Relaxed point defects in LaIn3S6 (P21/m)

Each is one defect in a periodic cell, named by the atoms that it adds and removes. Nearby atoms may have rearranged, and its site needn't be the most stable one. Unless it was free, the lattice is the bulk crystal's, which may come from another functional.

La in place of one S atom (In18La7S35, charge +6, atomic moments summing to 0.7 μB), relaxed in r2SCAN:
60
Lattice="-11.041 0 0.0207 4.4273 0 -10.4614 0 -11.7644 0" pbc="T T T"
La -4.595 -6.917 -9.786
S -2.355 -4.904 -9.793
La -4.575 -2.887 -9.78
La -3.909 -10.786 -9.654
S -2.072 -8.73 -9.639
S -2.061 -1.071 -9.619
S 3.476 -6.833 -9.542
S 3.486 -2.982 -9.548
In -0.734 -6.749 -8.838
In -0.736 -3.069 -8.837
La -7.236 -10.761 -8.652
In -0.47 -10.792 -8.656
S 1.287 -8.927 -8.423
S 0.884 -4.907 -8.377
S 1.323 -0.879 -8.434
S -5.173 -8.965 -7.681
In -7.603 -4.913 -7.681
S -5.035 -4.902 -7.702
S -5.194 -0.831 -7.687
S -2.033 -10.782 -6.49
S -2.185 -6.89 -6.493
S -2.19 -2.914 -6.494
In 2.474 -8.6 -6.243
In 2.497 -1.192 -6.245
S -7.394 -10.773 -5.783
In -4.754 -10.786 -5.815
In -4.895 -6.884 -5.799
In -4.895 -2.92 -5.805
S -7.411 -6.58 -5.687
S -7.41 -3.227 -5.698
In -1.75 -4.901 -4.895
S 0.824 -4.887 -4.946
In -1.743 -8.794 -4.841
In -1.745 -1.007 -4.843
S 0.841 -8.865 -4.428
S 0.844 -0.93 -4.443
S -4.405 -8.832 -4.152
S -4.43 -4.9 -4.173
S -4.402 -0.974 -4.155
In 1.129 -6.634 -3.206
In 1.129 -3.145 -3.196
S -1.557 -10.782 -2.97
S -1.449 -6.824 -2.984
S -1.452 -2.973 -2.982
In 1.022 -10.786 -2.637
S -7.449 -10.782 -2.146
S -7.639 -6.933 -2.111
S -7.624 -2.855 -2.121
In -6.037 -4.897 -1.92
In -5.889 -8.811 -1.847
In -5.881 -0.985 -1.846
S -10.171 -4.884 -1.104
La -2.217 -8.678 -1.024
S -4.373 -6.821 -0.967
S -4.37 -2.975 -0.958
La -2.211 -1.114 -1.024
S -4.221 -10.779 -0.783
La -2.136 -4.905 -0.796
S -10.406 -9.166 -0.589
S -10.397 -0.651 -0.601

La in place of one S atom (In18La7S35, charge -2, atomic moments summing to 0.7 μB), loosely relaxed in r2SCAN:
60
Lattice="-11.041 0 0.0207 4.4273 0 -10.4614 0 -11.7644 0" pbc="T T T"
La -4.646 -10.747 -9.941
La -4.551 -6.803 -9.87
S -2.394 -8.678 -9.802
La -4.598 -2.956 -9.816
S -2.417 -1.077 -9.754
S -2.319 -4.878 -9.72
S 3.62 -6.826 -9.405
S 3.513 -10.71 -9.304
S 3.52 -2.961 -9.288
In -0.65 -3.009 -8.756
In -0.814 -6.795 -8.686
In -0.565 -10.487 -8.638
S 1.025 -8.566 -8.392
S 0.88 -4.935 -8.265
S 0.841 -1.006 -8.16
S -5 -8.794 -7.694
S -5.237 -1.056 -7.711
S -5.092 -4.915 -7.609
In -7.604 -8.82 -7.387
In -7.687 -4.956 -7.396
In -7.838 -1.009 -7.189
La -2.644 -0.421 -7.018
S -2.221 -3.17 -6.522
S -2.168 -6.899 -6.36
S -7.443 -6.885 -5.756
In -4.872 -6.905 -5.763
S -7.488 -10.741 -5.714
S -7.504 -3.042 -5.705
In -4.992 -3 -5.693
In -1.576 -9.43 -5.543
In -4.956 -10.627 -5.417
S 0.86 -8.865 -4.761
S 0.848 -4.916 -4.758
In -1.697 -4.959 -4.652
S 1.169 -1.025 -4.527
In -1.453 -0.917 -4.325
S -4.413 -4.92 -4.103
S -4.535 -1.086 -3.989
S -4.541 -8.667 -3.873
In 0.973 -6.901 -3.175
In 1.119 -10.731 -3.091
In 1.158 -3.039 -3.052
S -1.55 -6.774 -2.778
S -1.474 -2.95 -2.771
S -1.444 -10.79 -2.578
S -7.598 -6.772 -2.245
S -7.526 -10.756 -2.124
S -7.458 -2.958 -2.148
In -6.015 -8.712 -1.808
In -5.897 -4.914 -1.795
In -5.903 -0.955 -1.807
S -10.185 -8.758 -1.137
S -10.177 -4.858 -1.113
S -10.197 -1.012 -1.024
S -4.334 -10.763 -0.763
S -4.327 -6.776 -0.785
S -4.272 -2.917 -0.776
La -2.111 -8.764 -0.701
La -2.049 -4.874 -0.607
La -2.062 -0.941 -0.502

In in place of one S atom (In19La6S35, charge +1), relaxed in r2SCAN:
60
Lattice="-11.041 0 0.0207 4.4273 0 -10.4614 0 -11.7644 0" pbc="T T T"
La -4.472 -10.792 -9.939
La -4.539 -6.856 -9.887
La -4.534 -2.967 -9.886
S -2.348 -8.681 -9.793
S -2.336 -1.139 -9.78
S -2.275 -4.905 -9.646
S 3.647 -10.783 -9.326
S 3.634 -6.916 -9.311
S 3.641 -2.911 -9.29
In -0.638 -10.82 -8.736
In -0.688 -6.858 -8.731
In -0.676 -2.955 -8.736
S 0.909 -8.802 -8.333
S 0.928 -1.029 -8.311
S 0.914 -4.907 -8.243
S -4.882 -8.957 -7.558
S -5.085 -4.901 -7.642
S -4.86 -0.805 -7.522
In -7.69 -8.83 -7.408
In -7.642 -0.97 -7.411
In -7.693 -4.893 -7.269
In -2.668 -10.63 -6.802
S -2.191 -6.896 -6.327
S -2.192 -2.887 -6.292
S -7.661 -10.785 -5.755
In -4.864 -6.851 -5.786
In -4.853 -2.948 -5.789
S -7.416 -6.928 -5.75
S -7.401 -2.868 -5.738
In -5.249 -10.772 -5.319
S 0.76 -8.857 -4.753
In -1.701 -4.918 -4.687
S 0.856 -4.911 -4.743
S 0.76 -0.975 -4.744
In -1.792 -8.785 -4.51
In -1.756 -1.127 -4.418
S -4.39 -4.901 -4.12
S -4.528 -8.757 -3.956
S -4.457 -1.032 -3.986
In 1.097 -10.79 -3.122
In 1.102 -6.88 -3.145
In 1.135 -2.958 -3.138
S -1.552 -10.821 -2.782
S -1.506 -6.858 -2.771
S -1.478 -3.008 -2.727
S -7.453 -10.797 -2.258
S -7.511 -6.804 -2.229
S -7.482 -2.99 -2.221
In -5.958 -8.765 -1.762
In -5.859 -4.91 -1.783
In -5.916 -1.032 -1.744
S -10.171 -8.842 -1.15
S -10.173 -4.907 -1.116
S -10.166 -0.983 -1.137
S -4.319 -10.797 -0.762
S -4.261 -6.826 -0.799
S -4.25 -2.984 -0.802
La -2.066 -8.831 -0.585
La -2.052 -0.996 -0.552
La -2.014 -4.919 -0.518

In in place of one S atom (In19La6S35, charge +3), relaxed in r2SCAN:
60
Lattice="-11.041 0 0.0207 4.4273 0 -10.4614 0 -11.7644 0" pbc="T T T"
La -4.214 -10.787 -9.889
La -4.559 -6.886 -9.828
La -4.561 -2.923 -9.825
S -2.204 -8.788 -9.68
S -2.312 -4.899 -9.75
S -2.201 -1.018 -9.679
S 3.559 -6.828 -9.426
S 3.555 -2.972 -9.429
In -0.725 -6.81 -8.778
In -0.719 -2.993 -8.781
In -0.683 -10.786 -8.682
In -7.219 -10.787 -8.563
S 0.972 -8.824 -8.364
S 0.978 -0.978 -8.366
S 0.859 -4.903 -8.322
S -5.21 -8.973 -7.783
S -5.207 -0.836 -7.779
S -5.04 -4.904 -7.675
In -7.645 -4.899 -7.61
S -2.051 -10.778 -6.375
In 2.44 -8.574 -6.392
S -2.192 -6.894 -6.425
S -2.188 -2.906 -6.421
In 2.439 -1.229 -6.387
S -7.47 -10.784 -5.958
In -4.729 -10.78 -5.967
In -4.874 -6.866 -5.827
In -4.874 -2.922 -5.842
S -7.408 -6.618 -5.674
S -7.405 -3.185 -5.672
In -1.738 -4.901 -4.777
S 0.811 -4.891 -4.822
In -1.824 -8.795 -4.691
In -1.826 -1 -4.694
S 0.813 -8.823 -4.544
S 0.811 -0.972 -4.545
S -4.465 -8.855 -4.221
S -4.408 -4.894 -4.156
S -4.463 -0.944 -4.222
In 1.117 -6.715 -3.086
In 1.111 -3.072 -3.073
In 1.095 -10.779 -2.86
S -1.483 -6.894 -2.864
S -1.489 -2.907 -2.866
S -1.522 -10.782 -2.849
S -7.359 -10.782 -2.301
S -7.503 -6.902 -2.163
S -7.501 -2.9 -2.164
In -5.925 -4.9 -1.859
In -5.823 -8.813 -1.809
In -5.824 -0.988 -1.81
S -10.149 -4.902 -1.144
S -10.171 -8.922 -1.007
S -10.163 -0.89 -1.017
S -4.281 -6.869 -0.868
S -4.278 -2.925 -0.869
S -4.206 -10.781 -0.752
La -2.032 -8.763 -0.662
La -2.047 -4.898 -0.694
La -2.027 -1.032 -0.665

In in place of one S atom (In19La6S35, charge +5), relaxed in r2SCAN:
60
Lattice="-11.041 0 0.0207 4.4273 0 -10.4614 0 -11.7644 0" pbc="T T T"
La -4.216 -10.745 -9.862
La -4.617 -6.875 -9.761
S 3.878 -3.324 -9.842
S -2.261 -4.915 -9.726
S -2.219 -8.763 -9.642
La -4.247 -2.819 -9.6
S -2.103 -0.933 -9.637
S 3.495 -6.815 -9.502
In -0.603 -10.778 -8.706
In -0.717 -6.816 -8.743
In -0.633 -2.965 -8.745
In -7.262 -10.813 -8.594
S 1.005 -8.82 -8.397
S 0.928 -4.898 -8.374
S 1.162 -1.033 -8.427
S -5.26 -8.943 -7.772
S -5.264 -0.84 -7.786
In -7.644 -5.1 -7.567
S -5.044 -4.93 -7.61
S -2.191 -2.919 -6.475
S -2.071 -10.782 -6.432
In 2.485 -8.628 -6.423
S -2.148 -6.875 -6.414
In 2.456 -1.235 -6.333
S -7.445 -10.811 -5.95
In -4.759 -10.771 -5.965
In -4.857 -6.892 -5.787
S -7.434 -3.253 -5.758
In -4.921 -2.968 -5.754
S -7.413 -6.692 -5.583
In -1.668 -4.885 -4.818
In -1.848 -0.991 -4.77
In -1.847 -8.822 -4.738
S 0.782 -8.926 -4.638
S 0.876 -4.814 -4.649
S 0.78 -0.943 -4.566
S -4.452 -8.866 -4.204
S -4.477 -0.947 -4.235
S -4.395 -4.92 -4.094
In 1.146 -6.878 -3.259
In 1.07 -2.908 -2.96
S -1.529 -10.794 -2.88
S -1.404 -6.884 -2.875
S -1.545 -2.898 -2.917
In 1.081 -10.788 -2.835
S -7.371 -10.76 -2.31
S -7.525 -2.861 -2.111
S -7.694 -6.793 -2.038
In -5.993 -4.862 -1.886
In -5.919 -8.804 -1.76
In -5.808 -0.942 -1.837
S -10.168 -8.909 -1.019
S -10.122 -0.881 -0.988
S -4.385 -6.927 -0.935
La -2.33 -4.975 -0.89
S -4.303 -2.879 -0.862
S -4.191 -10.777 -0.776
La -2.012 -1.009 -0.791
La -2.03 -8.789 -0.702
S -10.434 -4.442 -0.696

In in place of one S atom (In19La6S35, charge -1), loosely relaxed in r2SCAN:
60
Lattice="-11.041 0 0.0207 4.4273 0 -10.4614 0 -11.7644 0" pbc="T T T"
La -4.495 -10.776 -9.858
La -4.583 -6.844 -9.869
La -4.543 -2.968 -9.868
S -2.347 -1.13 -9.806
S -2.371 -8.686 -9.749
S -2.302 -4.929 -9.703
S 3.566 -6.854 -9.374
S 3.605 -10.804 -9.338
S 3.616 -2.909 -9.332
In -0.651 -10.787 -8.697
In -0.723 -6.851 -8.703
In -0.71 -2.964 -8.741
S 0.922 -8.771 -8.339
S 0.898 -4.9 -8.286
S 0.929 -1.041 -8.345
S -5.111 -4.897 -7.661
S -5.069 -8.833 -7.603
S -4.815 -0.827 -7.504
In -7.686 -8.788 -7.404
In -7.661 -0.954 -7.41
In -7.703 -4.867 -7.342
In -2.408 -10.994 -6.555
S -2.225 -6.89 -6.37
S -2.185 -3.202 -6.44
S -7.591 -10.759 -5.766
S -7.48 -6.855 -5.759
In -4.924 -6.841 -5.803
S -7.378 -2.877 -5.774
In -4.829 -2.924 -5.747
In -5.148 -10.73 -5.357
In -1.55 -1.181 -4.801
In -1.858 -8.879 -4.653
S 0.763 -8.938 -4.75
In -1.679 -5.002 -4.719
S 0.873 -4.996 -4.744
S 1.025 -1.087 -4.655
S -4.426 -4.914 -4.113
S -4.624 -8.71 -3.93
S -4.58 -1.015 -3.939
In 1.077 -6.978 -3.166
In 1.033 -10.857 -3.082
In 1.113 -3.057 -3.109
S -1.503 -2.973 -2.862
S -1.53 -6.897 -2.828
S -1.55 -10.801 -2.748
S -7.534 -10.784 -2.178
S -7.559 -6.822 -2.204
S -7.519 -3.033 -2.192
In -5.873 -4.933 -1.793
In -5.992 -1.028 -1.809
In -6 -8.781 -1.736
S -10.178 -8.829 -1.108
S -10.211 -4.898 -1.125
S -10.176 -0.982 -1.062
S -4.28 -6.832 -0.793
S -4.27 -2.987 -0.813
S -4.346 -10.776 -0.743
La -2.08 -0.987 -0.653
La -2.072 -8.833 -0.617
La -2.051 -4.898 -0.62

In in place of one S atom (In19La6S35, charge -3), loosely relaxed in r2SCAN:
60
Lattice="-11.041 0 0.0207 4.4273 0 -10.4614 0 -11.7644 0" pbc="T T T"
La -4.58 -6.83 -9.863
La -4.585 -2.985 -9.867
S -2.349 -8.67 -9.751
S -2.347 -1.138 -9.75
S -2.318 -4.907 -9.722
La -4.472 -10.793 -9.648
S 3.527 -6.785 -9.421
S 3.524 -3.02 -9.416
S 3.581 -10.786 -9.288
In -0.654 -10.787 -8.651
In -0.751 -6.842 -8.685
In -0.748 -2.966 -8.681
S 0.941 -8.754 -8.305
S 0.859 -4.906 -8.304
S 0.94 -1.054 -8.304
S -5.164 -8.641 -7.712
S -5.157 -1.174 -7.708
S -5.09 -4.908 -7.645
In -7.69 -4.907 -7.439
In -7.711 -8.812 -7.322
In -7.707 -1.008 -7.334
In -2.372 -10.789 -6.504
S -2.196 -6.745 -6.434
S -2.187 -3.071 -6.429
In -4.911 -6.887 -5.751
S -7.478 -6.815 -5.762
S -7.479 -2.998 -5.761
In -4.911 -2.934 -5.752
S -7.424 -10.795 -5.729
In -4.914 -10.789 -5.541
In -1.547 -8.821 -4.757
In -1.67 -4.912 -4.764
In -1.548 -0.997 -4.756
S 0.866 -4.913 -4.745
S 1.077 -8.834 -4.597
S 1.075 -0.977 -4.597
S -4.415 -4.909 -4.106
S -4.596 -8.739 -3.936
S -4.6 -1.079 -3.936
In 1.107 -6.848 -3.093
In 1.11 -2.97 -3.105
In 1.087 -10.788 -2.967
S -1.504 -6.903 -2.871
S -1.497 -2.914 -2.869
S -1.478 -10.783 -2.62
S -7.508 -6.796 -2.209
S -7.519 -3.009 -2.192
S -7.52 -10.787 -2.025
In -5.963 -8.78 -1.786
In -5.862 -4.904 -1.78
In -5.966 -1.029 -1.786
S -10.221 -4.908 -1.174
S -10.148 -8.839 -1.006
S -10.151 -0.967 -1.001
S -4.28 -6.838 -0.79
S -4.282 -2.971 -0.786
S -4.32 -10.785 -0.697
La -2.086 -4.902 -0.7
La -2.051 -8.829 -0.597
La -2.052 -0.976 -0.603

In in place of one S atom (In19La6S35, charge +2, atomic moments summing to 0.6 μB), loosely relaxed in r2SCAN:
60
Lattice="-11.041 0 0.0207 4.4273 0 -10.4614 0 -11.7644 0" pbc="T T T"
La -4.555 -10.795 -9.981
La -4.537 -6.863 -9.856
La -4.528 -2.964 -9.857
S -2.33 -8.784 -9.725
S -2.32 -1.038 -9.724
S -2.272 -4.91 -9.63
S 3.608 -10.787 -9.335
S 3.63 -6.919 -9.297
S 3.641 -2.903 -9.288
In -0.552 -10.815 -8.869
In -0.694 -6.854 -8.712
In -0.687 -2.961 -8.72
S 0.887 -8.807 -8.313
S 0.903 -1.024 -8.304
S 0.916 -4.908 -8.238
S -5.094 -4.905 -7.636
S -4.918 -8.98 -7.538
S -4.888 -0.772 -7.491
In -7.705 -8.812 -7.4
In -7.661 -0.987 -7.416
In -7.702 -4.892 -7.242
In -2.691 -10.601 -6.862
S -2.193 -6.896 -6.323
S -2.203 -2.893 -6.304
S -7.747 -10.788 -5.778
In -4.873 -6.849 -5.779
In -4.861 -2.959 -5.777
S -7.42 -6.927 -5.725
S -7.404 -2.861 -5.723
In -5.365 -10.794 -5.305
S 0.78 -8.823 -4.757
S 0.779 -1.003 -4.755
In -1.695 -4.908 -4.689
S 0.866 -4.913 -4.736
In -1.744 -8.713 -4.49
In -1.726 -1.162 -4.431
S -4.387 -4.912 -4.109
S -4.484 -8.796 -4.013
S -4.439 -1.014 -4.019
In 1.11 -10.793 -3.171
In 1.13 -6.863 -3.13
In 1.145 -2.968 -3.129
S -1.532 -10.808 -2.854
S -1.498 -6.832 -2.759
S -1.478 -3.02 -2.723
S -7.442 -10.797 -2.279
S -7.489 -6.827 -2.174
S -7.477 -2.989 -2.178
In -5.935 -8.784 -1.758
In -5.841 -4.912 -1.782
In -5.918 -1.035 -1.746
S -10.167 -8.828 -1.164
S -10.162 -0.997 -1.156
S -10.16 -4.909 -1.086
S -4.277 -10.793 -0.851
S -4.273 -6.852 -0.787
S -4.264 -2.968 -0.788
La -2.039 -8.819 -0.593
La -2.032 -1.003 -0.576
La -2.017 -4.915 -0.501

In in place of one S atom (In19La6S35, charge +6, atomic moments summing to 0.6 μB), relaxed in r2SCAN:
60
Lattice="-11.041 0 0.0207 4.4273 0 -10.4614 0 -11.7644 0" pbc="T T T"
La -4.151 -10.767 -9.851
La -4.674 -6.89 -9.774
S 3.864 -3.317 -9.846
S -2.274 -4.929 -9.732
S -2.213 -8.74 -9.61
La -4.251 -2.839 -9.597
S -2.062 -0.962 -9.603
S 3.462 -6.815 -9.523
In -0.699 -6.82 -8.757
In -0.622 -2.976 -8.798
In -0.563 -10.786 -8.692
In -7.174 -10.912 -8.425
S 1.073 -8.86 -8.423
S 0.925 -4.893 -8.39
S 1.288 -0.984 -8.448
S -5.35 -9.02 -7.807
S -5.26 -0.823 -7.804
In -7.636 -5.1 -7.591
S -5.043 -4.962 -7.583
S -2.075 -10.763 -6.455
S -2.232 -2.921 -6.495
In 2.509 -8.673 -6.42
S -2.154 -6.863 -6.431
In 2.434 -1.279 -6.274
S -7.442 -10.853 -5.853
In -4.747 -10.752 -5.929
S -7.41 -3.278 -5.755
In -4.866 -6.838 -5.703
In -4.908 -3.002 -5.689
S -7.436 -6.704 -5.592
In -1.815 -8.793 -4.762
In -1.657 -4.879 -4.849
In -1.852 -0.986 -4.814
S 0.873 -4.682 -4.745
S 0.805 -8.91 -4.625
S 0.759 -0.91 -4.547
S -4.425 -8.843 -4.206
S -4.469 -0.941 -4.234
S -4.399 -4.919 -4.031
In 1.231 -6.751 -3.461
S -1.547 -10.783 -2.914
S -1.313 -6.848 -2.898
S -1.56 -2.902 -2.94
In 1.042 -2.872 -2.93
In 1.06 -10.76 -2.792
S -7.376 -10.757 -2.311
S -7.547 -2.851 -2.11
S -7.772 -6.81 -2.021
In -6.053 -4.877 -1.859
In -5.82 -0.943 -1.839
In -5.941 -8.811 -1.732
S -4.402 -6.928 -0.968
S -10.146 -0.871 -0.952
S -10.237 -9.028 -0.893
La -2.33 -4.971 -0.923
S -4.311 -2.881 -0.887
La -2.043 -1.016 -0.863
S -4.205 -10.774 -0.779
La -2.054 -8.77 -0.776
S -10.444 -4.438 -0.692

In in place of one S atom (In19La6S35, charge -2, atomic moments summing to 0.6 μB), relaxed in r2SCAN:
60
Lattice="-11.041 0 0.0207 4.4273 0 -10.4614 0 -11.7644 0" pbc="T T T"
La -4.56 -6.836 -9.854
La -4.567 -2.976 -9.857
La -4.499 -10.791 -9.771
S -2.347 -8.691 -9.752
S -2.302 -4.906 -9.707
S -2.347 -1.119 -9.749
S 3.566 -6.83 -9.381
S 3.562 -2.977 -9.376
S 3.585 -10.784 -9.315
In -0.631 -10.784 -8.653
In -0.729 -6.847 -8.695
In -0.726 -2.958 -8.691
S 0.947 -8.758 -8.322
S 0.879 -4.904 -8.286
S 0.949 -1.048 -8.319
S -5.073 -8.748 -7.654
S -5.1 -4.905 -7.648
S -5.07 -1.061 -7.646
In -7.673 -8.819 -7.358
In -7.697 -4.906 -7.388
In -7.675 -0.995 -7.358
In -2.33 -10.794 -6.474
S -2.201 -6.742 -6.417
S -2.194 -3.085 -6.421
S -7.462 -6.853 -5.757
In -4.906 -6.87 -5.759
S -7.461 -2.961 -5.756
In -4.905 -2.948 -5.755
S -7.47 -10.79 -5.734
In -4.981 -10.789 -5.44
In -1.641 -8.757 -4.724
S 0.979 -8.827 -4.652
In -1.664 -4.91 -4.736
S 0.88 -4.915 -4.744
In -1.628 -1.068 -4.733
S 0.991 -0.989 -4.646
S -4.415 -4.909 -4.101
S -4.588 -8.731 -3.931
S -4.595 -1.082 -3.929
In 1.113 -6.857 -3.107
In 1.118 -2.969 -3.118
In 1.063 -10.789 -3.033
S -1.508 -6.877 -2.85
S -1.5 -2.94 -2.849
S -1.507 -10.786 -2.692
S -7.515 -6.802 -2.194
S -7.524 -3.007 -2.179
S -7.528 -10.788 -2.101
In -5.972 -8.787 -1.771
In -5.863 -4.906 -1.781
In -5.976 -1.025 -1.768
S -10.21 -4.907 -1.149
S -10.157 -8.824 -1.049
S -10.162 -0.98 -1.044
S -4.274 -6.832 -0.786
S -4.275 -2.974 -0.784
S -4.33 -10.784 -0.715
La -2.057 -8.83 -0.617
La -2.059 -4.904 -0.637
La -2.057 -0.972 -0.618

In in place of one La atom (In19La5S36, charge -2), relaxed in r2SCAN:
60
Lattice="-11.041 0 0.0207 4.4273 0 -10.4614 0 -11.7644 0" pbc="T T T"
La -4.553 -6.933 -9.856
In -4.599 -10.781 -9.846
La -4.557 -2.872 -9.837
S -2.337 -4.902 -9.674
S -2.264 -8.776 -9.598
S -2.265 -1.025 -9.606
S 3.552 -10.788 -9.378
S 3.556 -6.865 -9.357
S 3.553 -2.937 -9.357
In -0.755 -10.783 -8.664
In -0.715 -6.878 -8.698
In -0.711 -2.919 -8.695
S 0.904 -8.835 -8.282
S 0.867 -4.9 -8.291
S 0.904 -0.964 -8.28
S -5.115 -4.906 -7.656
S -5.08 -8.755 -7.56
S -5.077 -1.035 -7.56
In -7.688 -8.834 -7.367
In -7.684 -0.969 -7.372
In -7.715 -4.895 -7.345
S -2.188 -10.782 -6.333
S -2.179 -6.848 -6.334
S -2.182 -2.954 -6.336
S -7.471 -10.785 -5.76
In -4.909 -10.775 -5.772
In -4.967 -2.919 -5.751
S -7.536 -6.856 -5.74
In -4.966 -6.877 -5.75
S -7.537 -2.94 -5.736
S 0.831 -8.852 -4.733
In -1.718 -8.816 -4.686
In -1.706 -4.901 -4.696
S 0.858 -4.896 -4.672
In -1.722 -0.984 -4.686
S 0.83 -0.957 -4.72
S -4.43 -8.823 -4.069
S -4.477 -4.898 -4.121
S -4.429 -0.966 -4.07
In 1.083 -6.9 -3.096
In 1.078 -2.907 -3.078
In 1.1 -10.784 -3.043
S -1.541 -10.786 -2.808
S -1.537 -6.842 -2.821
S -1.545 -2.957 -2.819
S -7.398 -10.779 -2.345
S -7.472 -6.865 -2.181
S -7.467 -2.933 -2.17
In -5.897 -4.9 -1.755
In -5.916 -8.838 -1.717
In -5.916 -0.957 -1.715
S -10.19 -8.797 -1.179
S -10.181 -1.002 -1.167
S -10.148 -4.894 -1.081
S -4.302 -10.78 -0.759
S -4.276 -6.847 -0.815
S -4.275 -2.955 -0.805
La -2.053 -8.836 -0.613
La -2.036 -4.896 -0.624
La -2.053 -0.964 -0.616

In in place of one La atom (In19La5S36, charge -1, atomic moments summing to 0.7 μB), loosely relaxed in r2SCAN:
60
Lattice="-11.041 0 0.0207 4.4273 0 -10.4614 0 -11.7644 0" pbc="T T T"
In -4.777 -10.782 -9.901
La -4.554 -6.925 -9.832
La -4.551 -2.879 -9.828
S -2.329 -4.902 -9.673
S -2.301 -8.811 -9.632
S -2.299 -0.984 -9.635
S 3.558 -6.869 -9.354
S 3.557 -2.932 -9.352
S 3.557 -10.784 -9.349
In -0.78 -10.781 -8.67
In -0.729 -6.884 -8.701
In -0.726 -2.916 -8.702
S 0.887 -8.839 -8.293
S 0.863 -4.901 -8.299
S 0.887 -0.96 -8.292
S -5.108 -4.901 -7.655
S -5.091 -8.81 -7.605
S -5.088 -0.982 -7.609
In -7.697 -0.97 -7.351
In -7.7 -8.829 -7.347
In -7.719 -4.898 -7.347
S -2.175 -10.784 -6.326
S -2.181 -6.855 -6.332
S -2.183 -2.946 -6.336
In -4.906 -10.779 -5.78
In -4.936 -6.875 -5.767
In -4.934 -2.923 -5.768
S -7.472 -10.783 -5.737
S -7.5 -6.856 -5.734
S -7.497 -2.941 -5.736
In -1.708 -8.819 -4.683
S 0.848 -8.827 -4.714
In -1.703 -4.899 -4.693
S 0.858 -4.901 -4.708
In -1.711 -0.985 -4.681
S 0.848 -0.978 -4.709
S -4.426 -8.821 -4.089
S -4.441 -4.898 -4.114
S -4.424 -0.974 -4.089
In 1.109 -10.785 -3.086
In 1.112 -6.868 -3.106
In 1.105 -2.939 -3.099
S -1.522 -10.785 -2.806
S -1.497 -6.858 -2.798
S -1.507 -2.942 -2.793
S -7.448 -10.779 -2.241
S -7.483 -6.866 -2.163
S -7.484 -2.932 -2.164
In -5.895 -4.899 -1.765
In -5.911 -8.838 -1.734
In -5.913 -0.957 -1.733
S -10.164 -8.862 -1.113
S -10.143 -4.896 -1.084
S -10.161 -0.936 -1.108
S -4.298 -10.782 -0.776
S -4.288 -6.851 -0.813
S -4.29 -2.95 -0.806
La -2.063 -8.823 -0.615
La -2.035 -4.897 -0.608
La -2.064 -0.974 -0.615
